Relaxed point defects in YInO3 (Pnma)

Each is one defect in a periodic cell, named by the atoms that it adds and removes. Nearby atoms may have rearranged, and its site needn't be the most stable one. Unless it was free, the lattice is the bulk crystal's, which may come from another functional.

One O vacancy (In16O47Y16, charge +2), relaxed in r2SCAN:
79
Lattice="0 0 10.9673 -5.8076 -8.1193 5.4836 5.8076 -8.1193 5.4836" pbc="T T T"
Y -0.333 -2.143 2.917
O 1.08 -3.668 3.685
O -1.735 -3.423 4.425
O -0.346 -6.194 4.675
Y -2.513 -6.248 5.534
Y 3.202 -6.137 5.507
In 0.019 -4.142 5.489
In 5.752 -8.151 5.567
O 0.393 -2.07 6.214
O 1.764 -7.554 6.491
O 1.929 -4.577 6.455
O -4.056 -7.563 6.57
O -1.063 -4.942 7.092
O 4.609 -7.325 7.159
O -1.07 -7.758 7.296
O -2.519 -10.219 7.475
O 3.365 -10.075 7.578
Y 0.402 -6.302 8.113
In -2.692 -4.132 8.071
In 2.858 -12.158 8.212
In 2.957 -8.05 8.235
In -2.938 -8.136 8.275
Y -0.349 -1.879 8.3
Y -0.401 -10.006 8.394
O -3.354 -6.007 8.972
O 2.507 -6.008 9.025
O 1.145 -11.445 9.238
O 1.081 -8.521 9.205
O -4.674 -8.833 9.296
O 1.193 -3.246 9.299
O -1.776 -3.418 9.818
O -1.786 -11.656 9.924
O -1.844 -8.732 10.01
O 3.966 -8.524 10.04
O -0.452 -6.078 10.18
O -0.416 -14.175 10.327
Y -3.296 -10.289 10.826
Y 2.549 -10.098 10.769
In 0.041 -12.156 10.941
In 0.035 -4.053 10.892
In -5.746 -8.085 10.953
In -0.043 -8.075 10.984
Y -2.583 -5.941 11.017
Y 3.288 -6.257 11.113
O 0.426 -10.12 11.625
O 0.364 -2.036 11.773
O 1.807 -4.717 11.933
O 1.815 -12.834 12.004
O 1.758 -7.582 12.032
O -4.062 -7.288 12.026
O -1.183 -4.679 12.593
O 4.707 -7.752 12.737
O -0.843 -12.373 12.937
O 3.31 -10.245 12.866
O -2.628 -10.059 12.92
O -0.957 -7.723 12.894
Y 0.371 -14.152 13.503
Y 0.379 -6.005 13.549
Y -0.519 -10.08 13.606
In 2.795 -8.279 13.733
In -2.925 -8.039 13.671
In 2.943 -4.12 13.658
In -2.89 -12.155 13.763
O 2.485 -6.216 14.422
O -3.358 -5.996 14.444
O -4.807 -8.471 14.684
O 1.165 -9.237 14.836
O -1.644 -11.325 15.386
O 3.979 -8.681 15.469
O -0.358 -14.117 15.631
O -1.99 -8.472 15.564
Y -3.288 -10.081 16.373
In -0.009 -8.239 16.405
Y 2.61 -10.178 16.498
In -0.114 -12.156 16.579
O 1.932 -12.392 17.139
O 0.387 -10.189 17.303
O -1.148 -13.026 18.155
Y 0.265 -14.43 19.225

One O vacancy (In16O47Y16, charge +1, atomic moments summing to 0.6 μB), loosely relaxed in r2SCAN:
79
Lattice="0 0 10.9673 -5.8076 -8.1193 5.4836 5.8076 -8.1193 5.4836" pbc="T T T"
Y -0.332 -2.173 2.88
O 1.073 -3.69 3.673
O -1.729 -3.385 4.419
O -0.367 -6.156 4.702
In 5.751 -8.14 5.547
Y 3.219 -6.106 5.527
In -0.009 -4.124 5.51
Y -2.521 -6.252 5.583
O 0.391 -2.069 6.245
O 1.96 -4.485 6.385
O 1.729 -7.454 6.525
O -4.086 -7.552 6.595
O 4.605 -7.319 7.149
O -1.107 -4.864 7.153
O -1.099 -7.723 7.288
O -2.521 -10.208 7.459
O 3.36 -10.068 7.526
Y 0.343 -6.28 8.15
In -2.839 -4.086 8.145
In 2.873 -12.164 8.232
In 2.938 -8.055 8.214
In -2.953 -8.169 8.288
Y -0.376 -1.916 8.327
Y -0.394 -10.037 8.368
O -3.33 -6.09 8.994
O 2.48 -6.005 9.008
O 1.157 -11.44 9.245
O 1.067 -8.542 9.21
O -4.677 -8.897 9.313
O 1.175 -3.281 9.282
O -1.739 -3.427 9.841
O -1.754 -11.629 9.877
O -1.832 -8.754 10.015
O 3.937 -8.518 10.034
O -0.445 -6.095 10.223
O -0.425 -14.183 10.266
Y -3.289 -10.316 10.848
Y 2.546 -10.089 10.78
In 0.044 -12.171 10.922
In 0.041 -4.062 10.907
In -5.759 -8.125 10.952
In -0.041 -8.106 11.011
Y -2.571 -5.987 11.041
Y 3.302 -6.238 11.089
O 0.437 -10.14 11.662
O 0.382 -2.032 11.754
O 1.831 -4.695 11.919
O 1.81 -12.851 11.963
O 1.765 -7.557 12.027
O -4.056 -7.33 12.029
O -1.136 -4.647 12.634
O 4.706 -7.71 12.728
O -0.913 -12.439 12.861
O 3.305 -10.21 12.874
O -2.576 -10.063 12.931
O -0.968 -7.684 12.891
Y 0.378 -14.149 13.512
Y 0.392 -5.999 13.578
In -2.91 -12.157 13.741
Y -0.465 -10.153 13.658
In 2.817 -8.235 13.731
In -2.908 -8.06 13.693
O 2.511 -6.181 14.429
O -3.343 -6.011 14.468
O -4.8 -8.506 14.681
O 1.153 -9.077 14.829
O -1.687 -11.373 15.372
O 3.972 -8.704 15.473
O -0.367 -14.194 15.621
O -1.988 -8.483 15.592
In -0.026 -12.174 16.449
Y 2.583 -10.223 16.443
Y -3.285 -10.107 16.355
In -0.003 -8.202 16.421
O 1.96 -12.463 17.244
O 0.399 -10.176 17.275
O -1.1 -12.967 18.095
In -2.844 -12.236 19.122
Y 0.294 -14.394 19.17

One Y vacancy (In16O48Y15, charge -3), loosely relaxed in r2SCAN:
79
Lattice="0 0 10.9673 -5.8076 -8.1193 5.4836 5.8076 -8.1193 5.4836" pbc="T T T"
Y -0.393 -2.079 2.883
O 1.077 -3.571 3.733
O -1.725 -3.433 4.38
O -0.431 -6.092 4.712
In -0.002 -8.133 5.506
In -0.001 -4.048 5.506
Y -2.511 -6.087 5.61
Y 3.338 -6.093 5.728
O -3.788 -7.776 6.25
O 0.407 -2.025 6.269
O 1.727 -7.492 6.564
O 1.726 -4.697 6.564
O 4.523 -7.571 7.04
O -1.118 -7.531 7.218
O -1.123 -4.659 7.212
O 3.289 -10.191 7.439
O -2.524 -10.133 7.46
Y 0.366 -6.091 8.088
In -2.885 -12.179 8.243
In 2.919 -8.125 8.244
In -3.018 -8.043 8.221
Y -0.411 -10.151 8.351
Y -0.413 -2.019 8.352
O -3.179 -6.089 9.012
O 2.472 -6.09 9.037
O 1.089 -11.584 9.233
O -4.629 -8.905 9.314
O 1.128 -8.761 9.272
O 1.121 -3.42 9.264
O -1.754 -11.487 9.904
O 4.022 -8.779 9.941
O -1.801 -8.665 9.943
O -1.802 -3.508 9.94
O -0.383 -14.209 10.124
O -0.339 -6.089 10.202
Y -3.256 -10.121 10.837
Y 2.516 -10.259 10.865
In 0.021 -16.178 11.012
In 0.018 -12.239 11.01
In 0.019 -8.125 10.974
In 0.016 -4.052 10.969
Y -2.49 -6.093 11.056
Y 3.279 -6.082 11.088
O 2.018 -12.52 11.731
O 0.389 -10.141 11.771
O 0.389 -2.036 11.769
O -3.992 -7.511 11.97
O 1.793 -7.49 12.024
O 1.796 -4.672 12.018
O -1.286 -12.731 12.522
O 4.729 -7.594 12.728
O -1.102 -7.495 12.682
O -1.098 -4.677 12.683
O 3.282 -10.166 12.941
O -2.515 -10.11 12.923
Y 0.418 -6.087 13.614
In 2.79 -12.255 13.703
In -2.891 -12.173 13.725
In -2.918 -8.106 13.702
In 2.921 -8.118 13.724
Y -0.391 -10.106 13.851
O -3.31 -6.09 14.49
O 2.546 -6.089 14.527
O -4.714 -8.716 14.72
O 1.078 -8.61 14.7
O 1.178 -11.397 14.798
O -1.723 -8.756 15.347
O -1.791 -11.532 15.43
O 4.053 -8.806 15.387
O -0.459 -14.211 15.918
Y 2.55 -10.174 16.321
In 0.016 -16.195 16.381
In 0.017 -12.226 16.381
Y -3.291 -10.047 16.352
O 0.405 -10.159 17.235
O 1.816 -12.793 17.452
O -1.082 -12.714 18.208
Y 0.365 -14.211 19
In 2.888 -12.195 19.183

One Y vacancy (In16O48Y15, charge -2, atomic moments summing to 0.9 μB), loosely relaxed in r2SCAN:
79
Lattice="0 0 10.9673 -5.8076 -8.1193 5.4836 5.8076 -8.1193 5.4836" pbc="T T T"
Y -0.376 -2.134 2.911
O 1.09 -3.596 3.759
O -1.738 -3.454 4.393
O -0.404 -6.092 4.722
In -0.006 -8.127 5.529
In -0.005 -4.053 5.529
Y -2.504 -6.088 5.585
Y 3.233 -6.087 5.562
O -3.789 -7.762 6.257
O 0.405 -2.031 6.273
O 1.756 -7.494 6.559
O 1.757 -4.686 6.56
O 4.531 -7.323 7.042
O -1.111 -7.53 7.237
O -1.118 -4.659 7.229
O 3.327 -10.121 7.432
O -2.522 -10.135 7.467
Y 0.348 -6.089 8.122
In -2.888 -12.155 8.222
In -3.015 -8.044 8.227
Y -0.405 -10.155 8.349
In 2.915 -8.087 8.264
In 2.913 -4.092 8.265
Y -0.407 -2.017 8.349
O -3.176 -6.09 9.029
O 2.458 -6.09 9.078
O 1.093 -11.579 9.227
O -4.631 -8.916 9.307
O 1.13 -8.768 9.276
O 1.12 -3.417 9.267
O 4.044 -8.797 9.906
O -1.788 -8.723 9.927
O -1.791 -3.457 9.926
O -1.795 -11.595 9.982
O -0.384 -14.209 10.092
O -0.358 -6.09 10.228
Y -3.268 -10.146 10.841
Y 2.51 -10.26 10.863
In 0.04 -16.139 10.995
In 0.038 -12.279 10.995
In 0.005 -8.15 10.972
In 0.002 -4.028 10.969
Y -2.499 -6.093 11.069
Y 3.275 -6.083 11.135
O 2.017 -12.535 11.737
O 0.367 -10.196 11.779
O 0.366 -1.98 11.778
O -3.98 -7.537 11.958
O 1.785 -7.526 12.003
O 1.793 -4.632 11.993
O -1.273 -12.974 12.532
O 4.73 -7.606 12.723
O -1.095 -7.532 12.698
O -1.089 -4.64 12.7
O -2.477 -10.182 12.919
O 3.283 -10.165 12.947
Y 0.401 -6.088 13.606
In 2.792 -12.256 13.71
In -2.921 -8.127 13.695
In 2.917 -8.141 13.703
Y -0.374 -10.051 13.88
O 2.539 -6.089 14.41
O -3.305 -6.09 14.465
O -4.71 -8.721 14.713
O 1.092 -8.588 14.728
O 1.175 -11.386 14.792
O -1.77 -11.511 15.398
O -1.735 -8.734 15.361
O 4.018 -8.708 15.457
O -0.466 -14.21 15.929
Y 2.539 -10.149 16.32
In 0.016 -16.199 16.37
In 0.017 -12.221 16.373
Y -3.297 -10.046 16.353
O 0.406 -10.151 17.241
O 1.826 -12.774 17.443
O -1.077 -12.698 18.207
Y 0.369 -14.211 18.975
In 2.885 -12.173 19.175

One In vacancy (In15O48Y16, charge -3), relaxed in r2SCAN:
79
Lattice="0 0 10.9673 -5.8076 -8.1193 5.4836 5.8076 -8.1193 5.4836" pbc="T T T"
Y -0.308 -1.834 2.638
In 2.898 -4.054 2.752
O 1.083 -3.35 3.806
O -1.959 -3.696 4.644
O -0.403 -6.078 4.77
In 0.002 -8.119 5.483
Y -2.593 -5.967 5.485
In -0.003 -4.011 5.549
Y 3.47 -6.48 5.608
O 0.411 -2.016 6.363
O -3.783 -7.567 6.475
O 1.772 -4.8 6.547
O 1.8 -7.646 6.575
O -1.19 -4.86 7.166
O 4.701 -7.733 7.334
O -2.547 -10.15 7.417
O -0.855 -7.82 7.411
O 3.31 -10.185 7.558
Y 0.433 -6.127 8.025
In -2.806 -8.048 8.236
In -2.901 -4.059 8.225
In 2.906 -4.063 8.22
Y -0.38 -10.115 8.271
In 2.908 -8.121 8.351
Y -0.402 -1.824 8.571
O -3.323 -6.048 9.015
O 2.467 -6.093 9.102
O 1.082 -11.587 9.236
O -4.673 -8.635 9.211
O 1.156 -8.829 9.336
O 1.165 -3.319 9.252
O -1.768 -11.381 9.85
O -1.702 -3.432 9.906
O 4.024 -8.809 10.026
O -1.837 -8.617 10.015
O -0.372 -6.091 10.12
O -0.402 -14.07 10.246
Y -3.331 -10.087 10.783
Y 2.492 -10.209 10.86
In 0.098 -4.129 10.942
In -0.106 -12.111 10.992
In 0.007 -8.122 10.964
In 5.801 -8.121 10.967
Y -2.487 -6.055 11.073
Y 3.328 -6.113 11.159
O 0.398 -2.165 11.667
O 0.38 -10.151 11.813
O 1.843 -7.602 11.917
O -4.002 -7.486 11.882
O 1.699 -12.8 12.03
O 1.763 -4.838 12.095
O -1.142 -7.439 12.604
O -1.166 -12.939 12.675
O 4.673 -7.57 12.71
O -1.089 -4.683 12.684
O -2.463 -10.158 12.834
O 3.332 -10.185 12.917
Y 0.412 -14.419 13.373
In -2.906 -8.124 13.588
In 2.819 -8.183 13.689
Y 0.382 -6.137 13.656
In -2.899 -4.062 13.702
Y -0.429 -10.107 13.908
O -3.303 -6.065 14.36
O 0.874 -8.426 14.528
O 2.544 -6.081 14.519
O -4.692 -8.515 14.603
O 1.192 -11.38 14.766
O -1.777 -11.455 15.388
O -1.785 -8.613 15.354
O 3.792 -8.666 15.453
O -0.415 -14.223 15.577
Y -3.462 -9.77 16.322
In 0.008 -12.226 16.383
Y 2.591 -10.258 16.438
O 0.405 -10.166 17.16
O 1.945 -12.58 17.296
O -1.088 -12.859 18.135
Y 0.315 -14.368 19.279

One In vacancy (In15O48Y16, charge -2, atomic moments summing to 0.9 μB), relaxed in r2SCAN:
79
Lattice="0 0 10.9673 -5.8076 -8.1193 5.4836 5.8076 -8.1193 5.4836" pbc="T T T"
Y -0.311 -1.852 2.653
In 2.899 -4.054 2.753
O 1.082 -3.354 3.81
O -1.961 -3.696 4.644
O -0.402 -6.079 4.775
In 0.002 -8.119 5.483
Y -2.591 -5.968 5.484
Y 3.459 -6.456 5.6
In -0.006 -4.008 5.55
O 0.409 -2.013 6.368
O -3.783 -7.581 6.477
O 1.773 -4.792 6.547
O 1.797 -7.638 6.577
O -1.191 -4.856 7.167
O 4.699 -7.74 7.313
O -2.544 -10.154 7.424
O -0.864 -7.821 7.407
O 3.303 -10.185 7.561
Y 0.429 -6.127 8.03
In -2.808 -8.057 8.242
In -2.902 -4.06 8.224
In 2.905 -4.063 8.22
Y -0.378 -10.125 8.264
In 2.904 -8.125 8.342
Y -0.412 -1.828 8.566
O -3.323 -6.054 9.013
O 2.471 -6.095 9.092
O 1.084 -11.593 9.236
O -4.672 -8.634 9.213
O 1.153 -8.824 9.334
O 1.172 -3.315 9.261
O -1.764 -11.386 9.852
O -1.692 -3.419 9.893
O 4.039 -8.814 10
O -1.846 -8.61 10.025
O -0.375 -6.089 10.125
O -0.398 -14.075 10.244
Y -3.33 -10.101 10.793
Y 2.497 -10.201 10.857
In 0.093 -4.126 10.945
In -0.099 -12.115 10.989
In 0.007 -8.122 10.963
In 5.8 -8.121 10.968
Y -2.49 -6.063 11.074
Y 3.327 -6.101 11.15
O 0.396 -2.162 11.671
O 0.382 -10.153 11.807
O 1.849 -7.606 11.909
O -4.018 -7.478 11.913
O 1.691 -12.816 12.039
O 1.761 -4.83 12.094
O -1.14 -7.444 12.605
O -1.174 -12.941 12.665
O 4.672 -7.57 12.709
O -1.091 -4.679 12.682
O -2.469 -10.153 12.846
O 3.331 -10.181 12.916
Y 0.414 -14.417 13.379
In -2.9 -8.118 13.599
In 2.819 -8.176 13.682
Y 0.382 -6.128 13.663
In -2.899 -4.062 13.701
Y -0.424 -10.108 13.901
O -3.297 -6.065 14.358
O 0.879 -8.424 14.53
O 2.543 -6.079 14.514
O -4.691 -8.505 14.63
O 1.193 -11.384 14.763
O -1.778 -11.463 15.388
O 3.791 -8.658 15.448
O -1.786 -8.619 15.354
O -0.412 -14.225 15.575
Y -3.448 -9.801 16.333
In 0.012 -12.228 16.379
Y 2.591 -10.26 16.439
O 0.405 -10.164 17.153
O 1.95 -12.577 17.292
O -1.085 -12.851 18.132
Y 0.316 -14.348 19.265

One interstitial O atom (In16O49Y16, charge -2), loosely relaxed in r2SCAN:
81
Lattice="0 0 10.9673 -5.8076 -8.1193 5.4836 5.8076 -8.1193 5.4836" pbc="T T T"
Y -0.265 -1.824 2.682
In -2.807 -3.966 2.75
O 1.169 -3.309 3.769
O -1.507 -2.934 4.035
O -0.43 -6.004 4.694
In 0.015 -8.043 5.521
Y -2.678 -6.282 5.496
In -0.231 -3.981 5.497
Y 3.238 -5.894 5.588
O -2.403 -4.155 5.901
O 0.363 -1.935 6.295
O -3.94 -7.936 6.38
O 1.852 -4.372 6.365
O 1.756 -7.306 6.54
O -1.215 -7.329 7.137
O 3.281 -10.082 7.302
O 4.769 -7.704 7.266
O -2.516 -10.17 7.458
O -0.624 -4.332 7.688
In -2.868 -4.183 8.031
In 2.853 -8.167 8.168
Y 0.38 -6.138 8.157
In -2.872 -8.137 8.258
Y -0.385 -10.329 8.372
Y -0.357 -2.178 8.417
O -3.261 -6.136 9.01
O 2.493 -6.061 8.975
O 1.02 -8.703 9.143
O -4.805 -8.463 9.217
O 1.198 -11.618 9.342
O 1.308 -3.362 9.428
O -1.78 -8.935 9.903
O -1.782 -11.761 10.015
O -1.878 -3.695 10.027
O -0.443 -14.261 10.119
O 3.824 -8.401 10.109
O -0.376 -6.186 10.237
Y -3.321 -10.359 10.868
Y 2.668 -10.209 10.894
In -0.032 -8.241 10.946
Y 3.19 -6.294 11.047
In 0.053 -4.132 10.961
In 0.065 -12.286 11.067
In 5.785 -8.106 11.053
Y -2.533 -5.903 11.062
O 0.36 -2.108 11.593
O 0.48 -10.269 11.771
O -4.047 -7.339 11.971
O 1.788 -4.813 12.036
O 1.712 -7.615 12.066
O 1.413 -13.372 12.219
O -1.113 -4.776 12.646
O -1.227 -12.931 12.697
O -1.048 -7.685 12.726
O 4.63 -7.339 12.695
O -2.479 -10.133 12.91
O 3.323 -10.115 13.022
In -2.937 -8.116 13.607
Y 0.367 -6.173 13.574
In -2.895 -12.15 13.732
In 2.87 -4.073 13.693
Y 0.279 -14.351 13.771
Y -0.361 -10.056 13.846
In 2.947 -8.117 13.763
O -3.285 -6.035 14.368
O 2.474 -6.093 14.492
O -4.709 -8.677 14.638
O 1.138 -11.568 14.683
O 1.128 -8.683 14.792
O -1.699 -11.37 15.353
O 4.054 -8.877 15.404
O -1.803 -8.554 15.402
O -0.46 -14.097 15.838
Y 2.497 -10.286 16.228
Y -3.278 -10.005 16.318
In -0.052 -12.086 16.442
In 5.765 -8.098 16.377
O 0.383 -10.047 17.244
O 1.808 -12.588 17.452
O -0.968 -12.5 18.335
Y 0.405 -14.103 19.028

One interstitial O atom (In16O49Y16, charge -1, atomic moments summing to 0.9 μB), loosely relaxed in r2SCAN:
81
Lattice="0 0 10.9673 -5.8076 -8.1193 5.4836 5.8076 -8.1193 5.4836" pbc="T T T"
Y -0.306 -1.81 2.746
In -2.831 -3.991 2.824
O 1.166 -3.287 3.784
O -1.549 -2.966 4.196
O -0.447 -5.955 4.729
In -0.126 -3.952 5.448
Y -2.633 -6.326 5.502
In 0.033 -8.042 5.556
Y 3.263 -5.889 5.589
O -2.821 -4.076 5.619
O 0.413 -1.919 6.301
O -3.95 -7.893 6.406
O 1.825 -4.415 6.445
O 1.754 -7.281 6.571
O -1.155 -7.321 7.191
O 4.773 -7.735 7.258
O -2.517 -10.166 7.447
O 3.297 -10.108 7.398
O -0.85 -4.318 7.451
Y 0.402 -5.956 8.114
In -2.935 -4.109 8.075
In 2.846 -8.126 8.181
Y -0.399 -10.34 8.336
In -2.845 -8.128 8.262
Y -0.363 -2.198 8.397
O -3.274 -6.115 9.001
O 2.502 -6.065 9.003
O 0.98 -11.863 9.123
O -4.767 -8.471 9.22
O 1.145 -8.895 9.251
O 1.204 -3.519 9.353
O -1.752 -8.955 9.886
O -1.826 -11.809 10.028
O -1.839 -3.694 10.016
O 3.946 -8.363 10.052
O -0.426 -14.295 10.156
O -0.391 -6.191 10.192
Y -3.277 -10.333 10.876
Y 2.615 -9.954 10.931
In -0.038 -8.202 10.904
In 0.094 -12.279 11.039
Y -2.548 -5.866 11.043
In 0.05 -4.148 11.032
In -5.767 -8.073 11.069
Y 3.26 -6.26 11.078
O 0.461 -10.287 11.738
O 0.389 -2.138 11.67
O 1.824 -7.741 11.968
O -4.013 -7.307 11.988
O 1.738 -4.901 12.08
O 1.515 -13.298 12.228
O -1.178 -12.946 12.69
O 4.667 -7.351 12.713
O -1.142 -4.819 12.695
O -0.988 -7.775 12.757
O -2.483 -10.135 12.925
O 3.319 -10.12 13.02
In -2.943 -8.111 13.618
Y 0.365 -6.24 13.622
Y 0.31 -14.394 13.737
In 2.839 -4.068 13.681
In -2.838 -12.154 13.751
Y -0.351 -9.987 13.808
In 2.973 -8.105 13.79
O -3.283 -6.078 14.389
O 2.48 -6.095 14.502
O 1.16 -11.467 14.7
O -4.666 -8.796 14.696
O 1.086 -8.554 14.751
O -1.705 -11.328 15.346
O 4.058 -8.913 15.414
O -1.824 -8.495 15.459
O -0.406 -14.08 15.784
Y 2.532 -10.313 16.309
Y -3.291 -10.001 16.313
In -0.043 -12.071 16.402
In 5.768 -8.138 16.378
O 0.404 -10.037 17.24
O 1.835 -12.531 17.416
O -1.08 -12.558 18.206
Y 0.394 -14.012 19.058

One interstitial Y atom (In16O48Y17, charge +3), loosely relaxed in r2SCAN:
81
Lattice="0 0 10.9673 -5.8076 -8.1193 5.4836 5.8076 -8.1193 5.4836" pbc="T T T"
In 2.865 -4.013 2.754
Y -0.435 -2.128 2.808
O 1.204 -3.234 3.841
O -1.761 -3.707 4.547
O -0.241 -6.083 4.815
Y 3.233 -6.344 5.54
In 0.181 -4.036 5.492
In 0.002 -8.122 5.614
Y -2.16 -5.896 5.796
O 0.425 -2.048 6.324
O -4.172 -7.17 6.42
O 1.912 -4.803 6.498
O 1.788 -7.638 6.595
O 4.649 -7.76 7.151
O -1.124 -7.341 7.228
O -0.957 -4.536 7.299
O -2.475 -10.022 7.4
O 3.203 -10.303 7.532
In -2.909 -8.075 8.109
Y 0.475 -6.01 8.181
In 2.964 -4.161 8.178
Y -0.315 -10.312 8.275
In 2.842 -8.258 8.296
Y -0.375 -2.277 8.376
O -3.409 -6.077 8.931
O 2.655 -6.185 8.993
O -4.819 -8.564 9.153
O 1.123 -3.731 9.194
O 1.051 -8.864 9.324
O 1.025 -11.695 9.457
O -1.855 -11.23 9.793
O 4.013 -8.971 9.89
O -1.931 -8.4 10.038
O -1.802 -3.601 10.059
O -0.377 -6.082 10.23
Y 0.813 -13.502 10.682
Y -3.438 -9.838 10.733
Y 2.523 -10.382 10.896
In -0.035 -0.22 10.884
In 5.627 -8.278 10.995
In 0.024 -8.044 10.988
Y -2.55 -6.236 10.967
In 0.017 -4.134 11.041
Y 3.231 -6.024 11.12
In -0.8 -11.249 11.476
O 0.432 -2.089 11.736
O 1.994 -4.376 11.84
O 2.121 -12.447 11.942
O 0.545 -9.879 12.045
O -4.085 -7.661 11.994
O 1.704 -7.314 12.072
O -0.908 -13.136 12.304
O 4.505 -7.441 12.533
O -2.281 -10.353 12.732
O -1.251 -7.463 12.72
O 3.369 -10.137 12.941
O -0.89 -4.529 12.916
In 2.907 -8.168 13.677
Y 0.375 -6.219 13.685
In -2.857 -4.193 13.738
Y 0.226 -14.573 13.784
In 2.885 -12.161 13.814
In -2.962 -8.072 13.811
Y -0.343 -9.941 14.14
O 2.491 -5.986 14.461
O -3.473 -6.103 14.658
O 1.182 -11.405 14.822
O -4.586 -9.028 14.758
O 1.08 -8.441 14.752
O -1.689 -11.609 15.271
O 3.967 -8.906 15.386
O -1.786 -8.743 15.468
O -0.378 -14.241 15.859
Y -3.258 -10.34 16.318
In 0.048 -12.193 16.409
Y 2.565 -10.221 16.409
O 0.377 -10.163 17.155
O 1.832 -12.893 17.502
O -1.045 -12.596 18.204
Y 0.297 -14.284 18.692
O -0.649 -14.657 20.713

One interstitial Y atom (In16O48Y17, charge +2, atomic moments summing to 0.8 μB), loosely relaxed in r2SCAN:
81
Lattice="0 0 10.9673 -5.8076 -8.1193 5.4836 5.8076 -8.1193 5.4836" pbc="T T T"
In 2.851 -3.988 2.759
Y -0.435 -2.109 2.782
O 1.192 -3.218 3.852
O -1.76 -3.731 4.554
O -0.238 -6.091 4.832
Y 3.224 -6.369 5.541
In 0.167 -4.032 5.494
In -0.009 -8.132 5.625
Y -2.184 -5.906 5.76
O 0.419 -2.047 6.333
O -4.191 -7.155 6.424
O 1.885 -4.822 6.505
O 1.791 -7.671 6.6
O 4.667 -7.876 7.185
O -1.13 -7.324 7.222
O -0.963 -4.522 7.311
O -2.457 -10 7.359
O 3.216 -10.314 7.519
In -2.905 -8.078 8.102
Y 0.47 -5.988 8.17
In 3.005 -4.214 8.169
Y -0.288 -10.37 8.274
In 2.828 -8.277 8.315
Y -0.373 -2.288 8.381
O -3.422 -6.065 8.917
O 2.615 -6.225 9.033
O -4.811 -8.572 9.17
O 1.144 -3.748 9.178
O 1.141 -11.764 9.27
O 1.051 -8.917 9.352
O -1.88 -11.148 9.766
O 4.007 -8.996 9.906
O -1.96 -8.357 10.045
O -1.775 -3.56 10.046
O -0.384 -6.077 10.222
Y 0.763 -13.41 10.702
Y -3.443 -9.827 10.74
Y 2.494 -10.404 10.887
Y -2.563 -6.257 10.948
In -0.016 -0.199 10.874
In 5.61 -8.281 11.009
In 0.022 -8.036 10.995
In 0.029 -4.138 11.033
Y 3.246 -5.997 11.136
In -0.824 -11.266 11.51
O 0.442 -2.085 11.708
O 2.017 -4.338 11.829
O 2.148 -12.449 11.934
O -4.105 -7.665 11.998
O 0.55 -9.793 12.087
O 1.699 -7.255 12.077
O -1.049 -13.248 12.46
O 4.506 -7.418 12.545
O -1.273 -7.404 12.708
O -2.299 -10.319 12.755
O 3.376 -10.129 12.931
O -0.841 -4.495 12.928
In 2.895 -8.17 13.656
Y 0.374 -6.222 13.705
In -2.829 -4.218 13.713
Y 0.21 -14.618 13.779
In 2.895 -12.167 13.815
In -2.956 -8.094 13.792
Y -0.324 -9.951 14.142
O 2.491 -5.963 14.468
O -4.587 -9.035 14.75
O -3.478 -6.129 14.671
O 1.217 -11.387 14.833
O 1.075 -8.42 14.754
O -1.673 -11.623 15.273
O 3.953 -8.856 15.39
O -1.776 -8.746 15.46
O -0.384 -14.249 15.852
Y -3.25 -10.346 16.295
In 0.071 -12.208 16.397
Y 2.576 -10.193 16.408
O 0.384 -10.169 17.144
O 1.846 -12.918 17.465
O -1.037 -12.591 18.203
Y 0.323 -14.267 18.714
O -0.643 -14.641 20.73

One interstitial In atom (In17O48Y16, charge +3), loosely relaxed in r2SCAN:
81
Lattice="0 0 10.9673 -5.8076 -8.1193 5.4836 5.8076 -8.1193 5.4836" pbc="T T T"
In 2.849 -4.002 2.758
Y -0.431 -2.1 2.811
O 1.209 -3.214 3.86
O -1.793 -3.736 4.597
O -0.258 -6.081 4.823
Y 3.254 -6.393 5.523
In 0.185 -4.038 5.49
In -0.013 -8.12 5.602
Y -2.178 -5.869 5.804
O 0.424 -2.054 6.321
O -4.173 -7.178 6.42
O 1.866 -7.809 6.494
O 1.86 -4.891 6.515
O 4.668 -7.826 7.189
O -1.111 -7.321 7.226
O -1.001 -4.507 7.309
O -2.461 -10.007 7.394
O 3.18 -10.329 7.574
In -2.894 -8.072 8.113
In 2.991 -4.181 8.127
Y 0.445 -5.957 8.219
Y -0.32 -10.355 8.252
In 2.822 -8.265 8.312
Y -0.376 -2.28 8.371
O -3.406 -6.047 8.922
O 2.626 -6.213 8.984
O -4.8 -8.544 9.163
O 1.123 -3.758 9.167
O 1.041 -8.904 9.337
O 0.966 -11.747 9.519
O -1.857 -11.208 9.8
O 4.018 -8.972 9.91
O -1.959 -8.369 10.049
O -1.757 -3.461 10.03
O -0.415 -6.06 10.254
In 0.886 -13.556 10.709
Y -3.412 -9.855 10.761
Y 2.507 -10.374 10.894
In -0.018 -0.221 10.897
In 5.634 -8.263 11.008
In 0.004 -8.049 10.986
Y -2.59 -6.275 10.979
Y 3.24 -6.006 11.104
In -0.001 -4.119 11.054
In -0.69 -11.338 11.4
O 0.443 -2.084 11.742
O 2.009 -4.356 11.825
O 2.014 -12.45 11.95
O 0.527 -9.877 12.036
O -4.111 -7.662 12.037
O 1.692 -7.291 12.041
O -0.959 -13.149 12.34
O 4.507 -7.407 12.548
O -2.24 -10.387 12.695
O -1.284 -7.431 12.707
O 3.353 -10.134 12.941
O -0.854 -4.489 12.958
In 2.876 -8.165 13.64
Y 0.368 -6.24 13.691
Y 0.23 -14.578 13.759
In 2.871 -12.147 13.832
In -2.966 -8.093 13.821
In -2.84 -4.214 13.753
Y -0.357 -9.983 14.113
O 2.507 -5.983 14.451
O 1.019 -8.407 14.69
O -3.448 -6.107 14.692
O -4.595 -9.045 14.77
O 1.218 -11.365 14.851
O -1.684 -11.656 15.26
O 3.912 -8.737 15.418
O -1.78 -8.781 15.453
O -0.373 -14.236 15.842
Y -3.248 -10.368 16.308
In 0.072 -12.201 16.401
Y 2.553 -10.123 16.438
O 0.354 -10.167 17.134
O 1.828 -12.911 17.529
O -1.029 -12.561 18.221
Y 0.303 -14.242 18.753
O -0.557 -14.597 20.791
